Relaxed structures: R-3m YOF(0001) on Pm-3m PbTiO3(100)

6 cells of YOF(0001) on 5 of PbTiO3(100), with [1-210] along [010]; the film is strained by +3.8% and −0.1% in the plane and −1.5% along its normal. The learned potential PET-MAD placed the film on the substrate, for up to three pairs of terminations. DFT then relaxed up to 6 Å on each side of the interface, with the rest of the substrate held and the rest of the film rigid, and the same atoms of each slab alone.

The interface (36 F, 111 O, 25 Pb, 25 Ti and 36 Y atoms), relaxed in r2SCAN+rVV10:
233
Lattice="3.9296 0 0 0 19.6479 0 0 0 50.4" pbc="T T F"
Pb 0.438 0.048 6.694
O 1.829 1.958 6.679
Pb 0.438 3.977 6.694
O 1.829 5.888 6.679
Pb 0.438 7.907 6.694
O 1.829 9.817 6.679
Pb 0.438 11.836 6.694
O 1.829 13.747 6.679
Pb 0.438 15.766 6.694
O 1.829 17.676 6.679
O 3.89 1.934 8.6
Ti 2.093 1.986 8.553
O 1.842 3.921 8.562
Ti 2.093 5.916 8.553
O 3.89 5.864 8.6
O 1.842 7.851 8.562
Ti 2.093 9.846 8.553
O 3.89 9.793 8.6
O 1.842 11.78 8.562
O 3.89 13.723 8.6
Ti 2.093 13.775 8.553
O 1.842 15.71 8.562
Ti 2.093 17.705 8.553
O 3.89 17.652 8.6
O 1.842 19.64 8.562
Pb 0.21 0.032 10.608
O 1.879 1.951 10.575
Pb 0.21 3.962 10.608
O 1.879 5.88 10.575
Pb 0.21 7.891 10.608
O 1.879 9.81 10.575
Pb 0.21 11.821 10.608
O 1.879 13.739 10.575
Pb 0.21 15.75 10.608
O 1.879 17.669 10.575
O 1.965 0 12.536
O 0 1.965 12.536
Ti 1.965 1.965 12.536
O 1.965 3.93 12.536
O 0 5.894 12.536
Ti 1.965 5.894 12.536
O 1.965 7.859 12.536
O 0 9.824 12.536
Ti 1.965 9.824 12.536
O 1.965 11.789 12.536
O 0 13.754 12.536
Ti 1.965 13.754 12.536
O 1.965 15.718 12.536
O 0 17.683 12.536
Ti 1.965 17.683 12.536
Pb 0 0 14.501
O 1.965 1.965 14.501
Pb 0 3.93 14.501
O 1.965 5.894 14.501
Pb 0 7.859 14.501
O 1.965 9.824 14.501
Pb 0 11.789 14.501
O 1.965 13.754 14.501
Pb 0 15.718 14.501
O 1.965 17.683 14.501
O 1.965 0 16.466
O 0 1.965 16.466
Ti 1.965 1.965 16.466
O 1.965 3.93 16.466
O 0 5.894 16.466
Ti 1.965 5.894 16.466
O 1.965 7.859 16.466
O 0 9.824 16.466
Ti 1.965 9.824 16.466
O 1.965 11.789 16.466
O 0 13.754 16.466
Ti 1.965 13.754 16.466
O 1.965 15.718 16.466
O 0 17.683 16.466
Ti 1.965 17.683 16.466
Pb 0 0 18.431
O 1.965 1.965 18.431
Pb 0 3.93 18.431
O 1.965 5.894 18.431
Pb 0 7.859 18.431
O 1.965 9.824 18.431
Pb 0 11.789 18.431
O 1.965 13.754 18.431
Pb 0 15.718 18.431
O 1.965 17.683 18.431
Ti 1.948 1.886 20.318
O 2.001 3.986 20.266
Ti 1.915 5.842 20.334
O 3.926 9.889 20.34
O 1.98 0.06 20.408
O 0.019 2.062 20.35
O 0.025 5.911 20.363
O 1.989 7.858 20.367
Ti 1.913 9.721 20.359
Ti 1.885 13.772 20.383
O 2.003 15.705 20.416
O 3.929 17.72 20.366
O 2.01 11.84 20.459
O 0.052 13.743 20.472
Ti 2.078 17.577 20.465
Pb 3.89 3.89 22.169
Pb 3.807 11.593 22.206
O 2.003 2.306 22.268
O 1.911 9.83 22.273
O 2.03 5.702 22.434
O 2.03 17.77 22.421
Pb 3.925 0.002 22.472
Pb 3.794 7.62 22.543
O 2.059 13.689 22.757
Pb 0.045 15.637 23.279
O 3.835 9.666 23.996
O 2.045 0.299 24.14
O 0.059 2.129 24.082
Ti 1.887 2.131 24.088
Ti 1.692 9.581 24.133
O 1.993 7.752 24.189
Ti 1.903 5.722 24.336
Ti 1.959 17.945 24.317
O 0.096 18.014 24.333
O 0.103 5.877 24.385
O 1.99 11.486 24.455
Ti 2.009 13.246 24.509
O 2.098 16.139 24.713
O 2.083 3.918 24.897
O 0.157 13.673 24.887
F 0.991 9.329 26.213
F 2.116 18.713 26.289
F 2.254 6.141 26.376
F 2.228 12.753 26.597
F 0.347 2.701 26.711
F 0.257 15.871 26.757
Y 2.321 3.83 27.33
Y 0.339 0.521 27.516
Y 0.454 7.195 27.463
Y 0.265 13.762 27.537
Y 2.3 10.523 27.585
Y 2.241 16.866 27.575
O 0.338 5.037 27.941
O 2.304 1.494 27.956
O 2.492 8.294 28.028
O 0.329 11.477 28.04
O 0.253 18.053 28.12
O 2.235 14.725 28.15
O 2.315 3.856 29.611
O 0.34 0.64 29.745
O 0.455 7.183 29.691
O 2.292 10.462 29.778
O 0.289 13.686 29.801
O 2.251 16.966 29.806
Y 2.304 1.686 30.234
Y 0.365 4.944 30.176
Y 2.4 8.23 30.271
Y 0.328 11.526 30.325
Y 2.254 14.775 30.342
Y 0.293 18.063 30.307
F 2.363 6.05 31.243
F 0.347 2.833 31.272
F 0.347 9.332 31.304
F 2.28 12.599 31.34
F 0.308 15.879 31.332
F 2.298 19.184 31.303
F 2.305 1.743 32.668
F 0.34 5.018 32.668
F 2.305 8.292 32.668
F 0.34 11.567 32.668
F 2.305 14.842 32.668
F 0.34 18.116 32.668
Y 0.34 2.833 33.689
Y 2.305 6.108 33.689
Y 0.34 9.382 33.689
Y 2.305 12.657 33.689
Y 0.34 15.932 33.689
Y 2.305 19.206 33.689
O 0.34 0.632 34.22
O 2.305 3.907 34.22
O 0.34 7.181 34.22
O 2.305 10.456 34.22
O 0.34 13.731 34.22
O 2.305 17.005 34.22
O 0.341 2.84 35.94
O 2.306 6.114 35.94
O 0.341 9.389 35.94
O 2.306 12.664 35.94
O 0.341 15.938 35.94
O 2.306 19.213 35.94
Y 0.341 0.639 36.472
Y 2.306 3.913 36.472
Y 0.341 7.188 36.472
Y 2.306 10.463 36.472
Y 0.341 13.737 36.472
Y 2.306 17.012 36.472
F 2.305 1.729 37.492
F 0.341 5.004 37.492
F 2.305 8.278 37.492
F 0.341 11.553 37.492
F 2.305 14.827 37.492
F 0.341 18.102 37.492
F 0.34 0.652 38.851
F 2.305 3.926 38.851
F 0.34 7.201 38.851
F 2.305 10.476 38.851
F 0.34 13.75 38.851
F 2.305 17.025 38.851
Y 2.301 1.76 39.885
Y 0.336 5.035 39.885
Y 2.301 8.31 39.885
Y 0.336 11.584 39.885
Y 2.301 14.859 39.885
Y 0.336 18.134 39.885
O 0.339 2.831 40.425
O 2.304 6.106 40.425
O 0.339 9.38 40.425
O 2.304 12.655 40.425
O 0.339 15.929 40.425
O 2.304 19.204 40.425
O 2.306 1.783 42.106
O 0.341 5.057 42.106
O 2.306 8.332 42.106
O 0.341 11.607 42.106
O 2.306 14.881 42.106
O 0.341 18.156 42.106
Y 0.34 2.849 42.655
Y 2.305 6.123 42.655
Y 0.34 9.398 42.655
Y 2.305 12.673 42.655
Y 0.34 15.947 42.655
Y 2.305 19.222 42.655
F 0.343 0.704 43.683
F 2.308 3.979 43.683
F 0.343 7.254 43.683
F 2.308 10.528 43.683
F 0.343 13.803 43.683
F 2.308 17.078 43.683

The strained slab of R-3m YOF(0001) alone (36 F, 36 O and 36 Y atoms), relaxed in r2SCAN+rVV10:
108
Lattice="3.9296 0 0 0 19.6479 0 0 0 30.24" pbc="T T F"
F 0.341 2.733 6.533
F 2.306 6.008 6.533
F 0.341 9.283 6.533
F 2.306 12.557 6.533
F 0.341 15.832 6.533
F 2.306 19.107 6.533
Y 0.34 0.587 7.561
Y 2.305 3.862 7.561
Y 0.34 7.136 7.561
Y 2.305 10.411 7.561
Y 0.34 13.686 7.561
Y 2.305 16.96 7.561
O 2.305 1.655 8.104
O 0.341 4.929 8.104
O 2.305 8.204 8.104
O 0.341 11.479 8.104
O 2.305 14.753 8.104
O 0.341 18.028 8.104
O 0.34 0.607 9.785
O 2.305 3.881 9.785
O 0.34 7.156 9.785
O 2.305 10.431 9.785
O 0.34 13.705 9.785
O 2.305 16.98 9.785
Y 2.305 1.679 10.326
Y 0.34 4.954 10.326
Y 2.305 8.228 10.326
Y 0.34 11.503 10.326
Y 2.305 14.778 10.326
Y 0.34 18.052 10.326
F 0.34 2.786 11.349
F 2.305 6.061 11.349
F 0.34 9.335 11.349
F 2.305 12.61 11.349
F 0.34 15.885 11.349
F 2.305 19.159 11.349
F 2.305 1.737 12.716
F 0.34 5.011 12.716
F 2.305 8.286 12.716
F 0.34 11.561 12.716
F 2.305 14.835 12.716
F 0.34 18.11 12.716
Y 0.34 2.827 13.737
Y 2.304 6.101 13.737
Y 0.34 9.376 13.737
Y 2.304 12.651 13.737
Y 0.34 15.925 13.737
Y 2.304 19.2 13.737
O 0.34 0.626 14.269
O 2.304 3.9 14.269
O 0.34 7.175 14.269
O 2.304 10.45 14.269
O 0.34 13.724 14.269
O 2.304 16.999 14.269
O 0.341 2.833 15.988
O 2.305 6.108 15.988
O 0.341 9.383 15.988
O 2.305 12.657 15.988
O 0.341 15.932 15.988
O 2.305 19.206 15.988
Y 0.341 0.632 16.521
Y 2.306 3.907 16.521
Y 0.341 7.182 16.521
Y 2.306 10.456 16.521
Y 0.341 13.731 16.521
Y 2.306 17.006 16.521
F 2.305 1.722 17.541
F 0.34 4.997 17.541
F 2.305 8.272 17.541
F 0.34 11.546 17.541
F 2.305 14.821 17.541
F 0.34 18.096 17.541
F 0.34 0.645 18.899
F 2.305 3.92 18.899
F 0.34 7.194 18.899
F 2.305 10.469 18.899
F 0.34 13.744 18.899
F 2.305 17.018 18.899
Y 2.3 1.754 19.933
Y 0.336 5.029 19.933
Y 2.3 8.303 19.933
Y 0.336 11.578 19.933
Y 2.3 14.852 19.933
Y 0.336 18.127 19.933
O 0.339 2.825 20.474
O 2.304 6.099 20.474
O 0.339 9.374 20.474
O 2.304 12.648 20.474
O 0.339 15.923 20.474
O 2.304 19.198 20.474
O 2.306 1.776 22.155
O 0.341 5.051 22.155
O 2.306 8.325 22.155
O 0.341 11.6 22.155
O 2.306 14.875 22.155
O 0.341 18.149 22.155
Y 0.34 2.842 22.703
Y 2.305 6.117 22.703
Y 0.34 9.392 22.703
Y 2.305 12.666 22.703
Y 0.34 15.941 22.703
Y 2.305 19.216 22.703
F 0.343 0.698 23.731
F 2.308 3.973 23.731
F 0.343 7.247 23.731
F 2.308 10.522 23.731
F 0.343 13.796 23.731
F 2.308 17.071 23.731

The interface (36 F, 111 O, 25 Pb, 25 Ti and 36 Y atoms), relaxed in r2SCAN+rVV10:
233
Lattice="3.9296 0 0 0 19.6479 0 0 0 51.2" pbc="T T F"
O 2.028 0.051 6.84
O 0.057 2.022 6.836
O 2.028 3.98 6.84
O 0.057 5.951 6.836
O 2.028 7.91 6.84
O 0.057 9.881 6.836
O 2.028 11.839 6.84
O 0.057 13.81 6.836
O 2.028 15.769 6.84
O 0.057 17.74 6.836
Ti 1.885 1.895 6.98
Ti 1.885 5.824 6.98
Ti 1.885 9.754 6.98
Ti 1.885 13.684 6.98
Ti 1.885 17.613 6.98
Pb 3.807 3.828 8.671
Pb 3.807 7.758 8.671
Pb 3.807 11.688 8.671
Pb 3.807 15.617 8.671
Pb 3.807 19.547 8.671
O 2.018 2.011 8.805
O 2.018 5.941 8.805
O 2.018 9.871 8.805
O 2.018 13.8 8.805
O 2.018 17.73 8.805
O 2.021 0.035 10.805
Ti 1.895 1.903 10.825
O 0.043 2.012 10.803
O 2.021 3.965 10.805
Ti 1.895 5.833 10.825
O 0.043 5.941 10.803
O 2.021 7.894 10.805
Ti 1.895 9.762 10.825
O 0.043 9.871 10.803
O 2.021 11.824 10.805
Ti 1.895 13.692 10.825
O 0.043 13.801 10.803
O 2.021 15.754 10.805
Ti 1.895 17.621 10.825
O 0.043 17.73 10.803
Pb 0 0 12.745
O 1.965 1.965 12.745
Pb 0 3.93 12.745
O 1.965 5.894 12.745
Pb 0 7.859 12.745
O 1.965 9.824 12.745
Pb 0 11.789 12.745
O 1.965 13.754 12.745
Pb 0 15.718 12.745
O 1.965 17.683 12.745
O 1.965 0 14.71
O 0 1.965 14.71
Ti 1.965 1.965 14.71
O 1.965 3.93 14.71
O 0 5.894 14.71
Ti 1.965 5.894 14.71
O 1.965 7.859 14.71
O 0 9.824 14.71
Ti 1.965 9.824 14.71
O 1.965 11.789 14.71
O 0 13.754 14.71
Ti 1.965 13.754 14.71
O 1.965 15.718 14.71
O 0 17.683 14.71
Ti 1.965 17.683 14.71
Pb 0 0 16.675
O 1.965 1.965 16.675
Pb 0 3.93 16.675
O 1.965 5.894 16.675
Pb 0 7.859 16.675
O 1.965 9.824 16.675
Pb 0 11.789 16.675
O 1.965 13.754 16.675
Pb 0 15.718 16.675
O 1.965 17.683 16.675
O 1.965 0 18.64
O 0 1.965 18.64
Ti 1.965 1.965 18.64
O 1.965 3.93 18.64
O 0 5.894 18.64
Ti 1.965 5.894 18.64
O 1.965 7.859 18.64
O 0 9.824 18.64
Ti 1.965 9.824 18.64
O 1.965 11.789 18.64
O 0 13.754 18.64
Ti 1.965 13.754 18.64
O 1.965 15.718 18.64
O 0 17.683 18.64
Ti 1.965 17.683 18.64
O 2 2.049 20.603
Pb 3.901 3.721 20.563
O 1.97 5.982 20.6
Pb 0.035 7.657 20.557
O 1.951 9.908 20.596
Pb 3.921 11.599 20.559
O 1.977 13.842 20.598
Pb 0.055 15.535 20.569
O 1.935 17.767 20.606
Pb 3.851 19.459 20.58
O 2.006 0.052 22.608
O 0.037 2.093 22.607
O 2.037 3.979 22.595
Ti 2.018 5.791 22.626
O 0.019 6.013 22.609
O 1.917 7.903 22.587
Ti 1.926 9.715 22.611
O 3.907 9.943 22.606
O 2.018 11.828 22.581
Ti 2.043 13.639 22.615
O 0.037 13.877 22.607
O 1.889 15.764 22.609
Ti 1.89 17.577 22.638
O 3.87 17.814 22.614
Ti 1.93 1.864 22.651
Pb 3.846 3.612 24.445
O 2.06 2.12 24.522
O 1.974 6.033 24.514
Pb 0.185 7.513 24.458
O 1.918 9.945 24.5
Pb 3.739 11.392 24.479
O 2.055 13.866 24.495
Pb 0.259 15.297 24.503
O 1.837 17.826 24.514
Pb 3.678 19.261 24.491
F 2.984 4.216 27.124
F 1.006 7.535 27.139
F 0.983 0.918 27.16
F 3.018 10.817 27.16
F 0.937 14.071 27.178
F 3.04 17.311 27.179
Y 2.954 2.054 28.131
Y 1.032 5.353 28.129
Y 2.972 8.651 28.158
Y 1.001 11.929 28.188
Y 2.982 15.183 28.192
Y 1.023 18.432 28.161
O 1.004 3.147 28.672
O 2.986 6.432 28.673
O 1.02 9.715 28.704
O 2.952 12.98 28.728
O 1.031 16.238 28.727
O 2.974 19.508 28.7
O 2.97 2.101 30.362
O 1.02 5.376 30.356
O 2.979 8.65 30.377
O 0.998 11.927 30.405
O 2.987 15.202 30.413
O 1.012 18.474 30.391
Y 1.006 3.171 30.9
Y 2.984 6.443 30.906
Y 1.012 9.721 30.929
Y 2.967 13.001 30.946
Y 1.019 16.279 30.942
Y 2.977 19.549 30.919
F 1.009 1.015 31.941
F 2.98 4.284 31.933
F 1.014 7.551 31.938
F 2.971 10.822 31.95
F 1.015 14.103 31.958
F 2.978 17.386 31.954
F 1.012 3.234 33.312
F 2.977 6.508 33.312
F 1.012 9.783 33.312
F 2.977 13.058 33.312
F 1.012 16.332 33.312
F 2.977 19.607 33.312
Y 1.012 1.049 34.334
Y 2.976 4.324 34.334
Y 1.012 7.598 34.334
Y 2.976 10.873 34.334
Y 1.012 14.148 34.334
Y 2.976 17.422 34.334
O 2.976 2.123 34.865
O 1.011 5.397 34.865
O 2.976 8.672 34.865
O 1.011 11.947 34.865
O 2.976 15.221 34.865
O 1.011 18.496 34.865
O 1.012 1.056 36.584
O 2.977 4.33 36.584
O 1.012 7.605 36.584
O 2.977 10.88 36.584
O 1.012 14.154 36.584
O 2.977 17.429 36.584
Y 2.977 2.13 37.117
Y 1.013 5.404 37.117
Y 2.977 8.679 37.117
Y 1.013 11.954 37.117
Y 2.977 15.228 37.117
Y 1.013 18.503 37.117
F 1.012 3.22 38.137
F 2.977 6.494 38.137
F 1.012 9.769 38.137
F 2.977 13.044 38.137
F 1.012 16.318 38.137
F 2.977 19.593 38.137
F 2.977 2.142 39.495
F 1.012 5.417 39.495
F 2.977 8.692 39.495
F 1.012 11.966 39.495
F 2.977 15.241 39.495
F 1.012 18.516 39.495
Y 1.007 3.251 40.53
Y 2.972 6.526 40.53
Y 1.007 9.8 40.53
Y 2.972 13.075 40.53
Y 1.007 16.35 40.53
Y 2.972 19.624 40.53
O 1.011 1.047 41.07
O 2.976 4.322 41.07
O 1.011 7.596 41.07
O 2.976 10.871 41.07
O 1.011 14.146 41.07
O 2.976 17.42 41.07
O 2.978 -0.001 42.751
O 1.013 3.273 42.751
O 2.978 6.548 42.751
O 1.013 9.823 42.751
O 2.978 13.097 42.751
O 1.013 16.372 42.751
Y 1.012 1.065 43.3
Y 2.976 4.34 43.3
Y 1.012 7.614 43.3
Y 2.976 10.889 43.3
Y 1.012 14.163 43.3
Y 2.976 17.438 43.3
F 2.979 2.195 44.327
F 1.014 5.47 44.327
F 2.979 8.744 44.327
F 1.014 12.019 44.327
F 2.979 15.294 44.327
F 1.014 18.568 44.327
